Relaxed structures from a DFT study of Ni on Pt's site in free-standing monolayer 1T-PtSe2

They can include metastable forms and reference structures, such as a clean host or a free molecule. Learned potentials proposed many of the starting structures, and made any amorphous part.

A slab (NiPt24Se50), relaxed in HSE06:
75
Lattice="18.4601 0 0 -9.23 15.9869 0 0 0 19" pbc="T T F"
Se 1.764 1.018 8.234
Se 16.696 1.018 8.234
Se 5.52 1.061 8.202
Se 9.231 1.063 8.204
Se 12.94 1.062 8.203
Se 3.679 4.25 8.202
Se 14.781 4.25 8.203
Se 0 4.251 8.194
Se 7.38 4.261 8.204
Se 11.08 4.261 8.205
Se -1.845 7.456 8.196
Se 1.845 7.456 8.196
Se 5.536 7.462 8.204
Se 9.23 7.466 8.205
Se 12.925 7.462 8.204
Se -3.695 10.661 8.196
Se 0 10.658 8.195
Se 3.696 10.661 8.197
Se 7.389 10.676 8.203
Se 11.071 10.676 8.203
Se -5.549 13.862 8.194
Se -1.85 13.857 8.196
Se 1.851 13.857 8.196
Se 5.549 13.861 8.195
Se 9.23 13.95 8.235
Ni 0 0 9.5
Pt 3.66 0 9.5
Pt 7.375 0 9.499
Pt 11.085 0 9.501
Pt 14.801 0 9.5
Pt -1.83 3.169 9.5
Pt 1.83 3.169 9.5
Pt 5.53 3.193 9.504
Pt 9.23 3.196 9.504
Pt 12.93 3.193 9.505
Pt -3.687 6.387 9.5
Pt 0 6.386 9.495
Pt 3.687 6.387 9.5
Pt 7.383 6.396 9.504
Pt 11.078 6.396 9.505
Pt -5.543 9.6 9.5
Pt -1.847 9.591 9.495
Pt 1.847 9.591 9.496
Pt 5.543 9.6 9.5
Pt 9.23 9.601 9.504
Pt -7.4 12.818 9.5
Pt -3.699 12.794 9.495
Pt 0 12.791 9.495
Pt 3.7 12.794 9.496
Pt 7.4 12.818 9.5
Se 0 2.037 10.765
Se 3.681 2.125 10.805
Se 7.38 2.13 10.803
Se 11.08 2.13 10.804
Se 14.779 2.125 10.806
Se -1.841 5.311 10.797
Se 1.841 5.311 10.797
Se 5.535 5.326 10.803
Se 9.23 5.329 10.805
Se 12.925 5.326 10.804
Se -3.694 8.525 10.796
Se 0 8.522 10.795
Se 3.695 8.525 10.796
Se 7.385 8.531 10.804
Se 11.075 8.531 10.804
Se -5.551 11.737 10.797
Se -1.85 11.726 10.795
Se 1.85 11.726 10.795
Se 5.551 11.737 10.798
Se 9.23 11.736 10.806
Se -3.71 14.925 10.797
Se 0 14.924 10.796
Se 3.711 14.926 10.798
Se -7.466 14.969 10.765
Se 7.466 14.969 10.766

A slab (NiPt24Se50, charge -1, net moment 1 μB), relaxed in HSE06:
75
Lattice="18.4601 0 0 -9.23 15.9869 0 0 0 19" pbc="T T F"
Se 9.229 13.765 8.093
Se 5.527 1.072 8.208
Se 9.23 1.071 8.207
Se 12.934 1.072 8.207
Se 0 4.253 8.231
Se 3.691 4.253 8.207
Se 7.382 4.257 8.218
Se 11.077 4.258 8.217
Se 14.769 4.253 8.207
Se 9.23 7.449 8.203
Se -1.846 7.453 8.2
Se 1.847 7.453 8.2
Se 5.544 7.454 8.198
Se 12.916 7.454 8.198
Se -3.699 10.656 8.186
Se 0 10.659 8.181
Se 3.699 10.656 8.185
Se 7.382 10.651 8.182
Se 11.079 10.651 8.183
Se -5.548 13.867 8.186
Se -1.85 13.865 8.184
Se 1.85 13.865 8.183
Se 5.548 13.868 8.184
Se 1.779 1.058 8.256
Se 16.682 1.056 8.256
Ni 0.001 -0.002 9.5
Pt 3.665 0 9.501
Pt 7.376 0 9.501
Pt 11.085 0 9.499
Pt 14.796 0 9.5
Pt -1.832 3.187 9.53
Pt 1.832 3.187 9.532
Pt 5.53 3.193 9.519
Pt 9.23 3.194 9.518
Pt 12.93 3.193 9.518
Pt -3.69 6.393 9.504
Pt 0 6.393 9.511
Pt 3.689 6.392 9.505
Pt 7.383 6.392 9.511
Pt 11.077 6.392 9.511
Pt -5.54 9.594 9.494
Pt -1.847 9.595 9.487
Pt 1.847 9.595 9.487
Pt 5.541 9.595 9.494
Pt 9.23 9.594 9.488
Pt -3.7 12.794 9.482
Pt 0 12.793 9.481
Pt 3.7 12.794 9.48
Pt 7.398 12.8 9.468
Pt 11.063 12.799 9.469
Se -7.451 14.929 10.747
Se 7.45 14.928 10.746
Se 3.682 2.12 10.816
Se 7.38 2.123 10.816
Se 11.08 2.122 10.815
Se 14.777 2.121 10.814
Se -1.849 5.337 10.815
Se 1.849 5.337 10.816
Se 5.531 5.332 10.813
Se 9.23 5.328 10.818
Se 12.929 5.331 10.813
Se -3.686 8.533 10.801
Se 0 8.538 10.795
Se 3.686 8.533 10.8
Se 7.384 8.534 10.798
Se 11.076 8.534 10.798
Se -5.539 11.734 10.792
Se -1.847 11.729 10.782
Se 1.848 11.729 10.781
Se 5.539 11.734 10.791
Se 9.231 11.733 10.768
Se -3.704 14.915 10.794
Se 0 14.916 10.793
Se 3.703 14.914 10.793
Se 0.002 2.224 10.907

A slab (NiPt24Se50), relaxed in rev-vdW-DF2:
75
Lattice="18.5935 0 0 -9.2967 16.1024 0 0 0 19" pbc="T T F"
Se 1.774 1.025 8.219
Se 16.82 1.025 8.218
Se 5.562 1.07 8.181
Se 9.296 1.072 8.181
Se 13.032 1.07 8.18
Se 0 4.283 8.173
Se 3.707 4.281 8.181
Se 7.434 4.292 8.182
Se 11.16 4.292 8.181
Se 14.886 4.281 8.18
Se -1.859 7.511 8.173
Se 1.859 7.511 8.173
Se 5.576 7.514 8.181
Se 9.297 7.518 8.181
Se 13.017 7.515 8.181
Se -3.722 10.738 8.173
Se 0 10.735 8.171
Se 3.721 10.737 8.172
Se 7.443 10.75 8.178
Se 11.151 10.751 8.18
Se -5.588 13.961 8.172
Se -1.863 13.957 8.174
Se 1.862 13.957 8.172
Se 5.588 13.962 8.17
Se 9.297 14.054 8.217
Ni 0 0 9.501
Pt 3.688 0 9.501
Pt 7.429 0 9.501
Pt 11.165 0 9.5
Pt 14.906 0 9.499
Pt -1.844 3.194 9.501
Pt 1.844 3.194 9.502
Pt 5.572 3.217 9.506
Pt 9.297 3.22 9.505
Pt 13.022 3.217 9.505
Pt -3.714 6.433 9.5
Pt 0 6.434 9.495
Pt 3.714 6.433 9.5
Pt 7.437 6.441 9.504
Pt 11.157 6.441 9.504
Pt -5.582 9.669 9.5
Pt -1.86 9.661 9.495
Pt 1.86 9.661 9.495
Pt 5.582 9.669 9.499
Pt 9.297 9.668 9.505
Pt -7.453 12.908 9.5
Pt -3.725 12.885 9.496
Pt 0 12.883 9.496
Pt 3.725 12.885 9.494
Pt 7.453 12.908 9.498
Se 0 2.048 10.783
Se 3.709 2.141 10.83
Se 7.434 2.146 10.828
Se 11.16 2.145 10.827
Se 14.885 2.14 10.829
Se -1.854 5.352 10.821
Se 1.854 5.352 10.821
Se 5.575 5.365 10.828
Se 9.297 5.367 10.829
Se 13.019 5.365 10.827
Se -3.72 8.587 10.819
Se 0 8.584 10.819
Se 3.721 8.587 10.818
Se 7.438 8.592 10.826
Se 11.156 8.592 10.827
Se -5.589 11.82 10.82
Se -1.863 11.81 10.819
Se 1.863 11.811 10.818
Se 5.589 11.821 10.818
Se 9.296 11.82 10.828
Se -3.735 15.032 10.821
Se 0.001 15.031 10.819
Se 3.736 15.032 10.819
Se -7.523 15.078 10.783
Se 7.522 15.077 10.781

A slab (NiPt24Se50, charge -1, net moment 1 μB), relaxed in rev-vdW-DF2:
75
Lattice="18.5935 0 0 -9.2967 16.1024 0 0 0 19" pbc="T T F"
Se 16.706 1.089 8.114
Se 1.787 1.006 8.242
Se 5.56 1.073 8.188
Se 9.295 1.082 8.174
Se 13.017 1.076 8.165
Se 0.003 4.276 8.164
Se 3.714 4.279 8.184
Se 7.429 4.294 8.193
Se 11.15 4.298 8.181
Se 14.873 4.291 8.165
Se -1.864 7.509 8.168
Se 1.863 7.507 8.165
Se 5.58 7.514 8.184
Se 9.292 7.522 8.193
Se 13.008 7.512 8.174
Se -3.724 10.737 8.18
Se 0.001 10.734 8.164
Se 3.727 10.736 8.165
Se 7.448 10.747 8.184
Se 11.148 10.751 8.188
Se -5.588 13.961 8.198
Se -1.863 13.959 8.18
Se 1.861 13.962 8.168
Se 5.595 13.962 8.164
Se 9.319 14.052 8.242
Ni 0 0 9.499
Pt 7.435 -0.001 9.506
Pt 11.158 0.001 9.496
Pt 14.901 0.006 9.477
Pt 1.842 3.19 9.5
Pt 5.568 3.214 9.517
Pt 9.294 3.221 9.51
Pt 13.018 3.219 9.494
Pt 16.742 3.195 9.477
Pt -3.719 6.438 9.496
Pt 0 6.429 9.484
Pt 3.714 6.432 9.501
Pt 7.434 6.443 9.515
Pt 11.155 6.443 9.51
Pt -5.578 9.664 9.506
Pt -1.858 9.659 9.492
Pt 1.863 9.659 9.487
Pt 5.583 9.67 9.501
Pt 9.297 9.673 9.517
Pt -7.446 12.907 9.524
Pt -3.721 12.883 9.508
Pt 0.003 12.882 9.492
Pt 3.729 12.888 9.484
Pt 7.455 12.912 9.5
Pt -5.604 16.097 9.524
Se -0.022 2.05 10.758
Se 3.701 2.141 10.837
Se 7.435 2.141 10.834
Se 11.16 2.143 10.822
Se 14.885 2.141 10.803
Se -1.851 5.351 10.814
Se 1.849 5.355 10.817
Se 5.569 5.367 10.836
Se 9.295 5.368 10.838
Se 13.021 5.366 10.822
Se -3.711 8.591 10.828
Se 0.004 8.581 10.809
Se 3.717 8.589 10.817
Se 7.434 8.596 10.837
Se 11.161 8.593 10.834
Se -5.577 11.812 10.837
Se -1.853 11.805 10.821
Se 1.868 11.808 10.809
Se 5.584 11.824 10.817
Se 9.293 11.827 10.837
Se -3.721 15.026 10.837
Se 0.002 15.021 10.828
Se 3.737 15.03 10.814
Se 7.51 15.097 10.758
Se -7.411 15.014 10.886

A slab (NiPt24Se50, charge -2, net moment 2 μB), relaxed in rev-vdW-DF2:
75
Lattice="18.5935 0 0 -9.2967 16.1024 0 0 0 19" pbc="T T F"
Se 1.834 1.06 8.19
Se 5.567 1.078 8.175
Se 9.297 1.085 8.165
Se 13.028 1.078 8.178
Se 16.759 1.06 8.194
Se -0.001 4.279 8.178
Se 3.717 4.282 8.175
Se 7.434 4.292 8.181
Se 11.161 4.292 8.181
Se 14.877 4.281 8.177
Se -1.865 7.511 8.173
Se 1.865 7.511 8.173
Se 5.588 7.509 8.165
Se 9.297 7.519 8.182
Se 13.005 7.508 8.165
Se -3.725 10.733 8.173
Se 0 10.736 8.168
Se 3.725 10.733 8.175
Se 7.447 10.741 8.178
Se 11.146 10.742 8.177
Se -5.592 13.963 8.177
Se -1.861 13.962 8.173
Se 1.861 13.962 8.175
Se 5.591 13.963 8.18
Se 9.296 13.983 8.193
Ni -0.001 0.001 9.505
Pt 3.69 0.001 9.499
Pt 7.439 0 9.499
Pt 11.154 0 9.501
Pt 14.903 0 9.503
Pt -1.846 3.198 9.502
Pt 1.846 3.198 9.499
Pt 5.571 3.216 9.506
Pt 9.297 3.219 9.505
Pt 13.023 3.216 9.508
Pt -3.719 6.443 9.501
Pt 0 6.434 9.493
Pt 3.72 6.443 9.499
Pt 7.436 6.441 9.505
Pt 11.157 6.441 9.505
Pt -5.577 9.66 9.5
Pt -1.861 9.661 9.495
Pt 1.861 9.661 9.496
Pt 5.577 9.66 9.502
Pt 9.297 9.669 9.509
Pt -7.451 12.905 9.501
Pt -3.726 12.886 9.493
Pt 0 12.884 9.496
Pt 3.726 12.886 9.495
Pt 7.451 12.905 9.503
Se 0.001 2.121 10.811
Se 3.706 2.139 10.822
Se 7.436 2.14 10.826
Se 11.157 2.14 10.827
Se 14.888 2.14 10.825
Se -1.849 5.361 10.825
Se 1.849 5.361 10.824
Se 5.572 5.37 10.826
Se 9.297 5.367 10.833
Se 13.022 5.37 10.827
Se -3.709 8.594 10.835
Se 0 8.584 10.819
Se 3.708 8.594 10.835
Se 7.432 8.591 10.828
Se 11.162 8.592 10.828
Se -5.579 11.821 10.824
Se -1.864 11.811 10.819
Se 1.863 11.811 10.82
Se 5.579 11.821 10.826
Se 9.297 11.824 10.825
Se -7.461 15.043 10.81
Se -3.731 15.025 10.823
Se -0.001 15.017 10.835
Se 3.73 15.024 10.826
Se 7.461 15.042 10.813
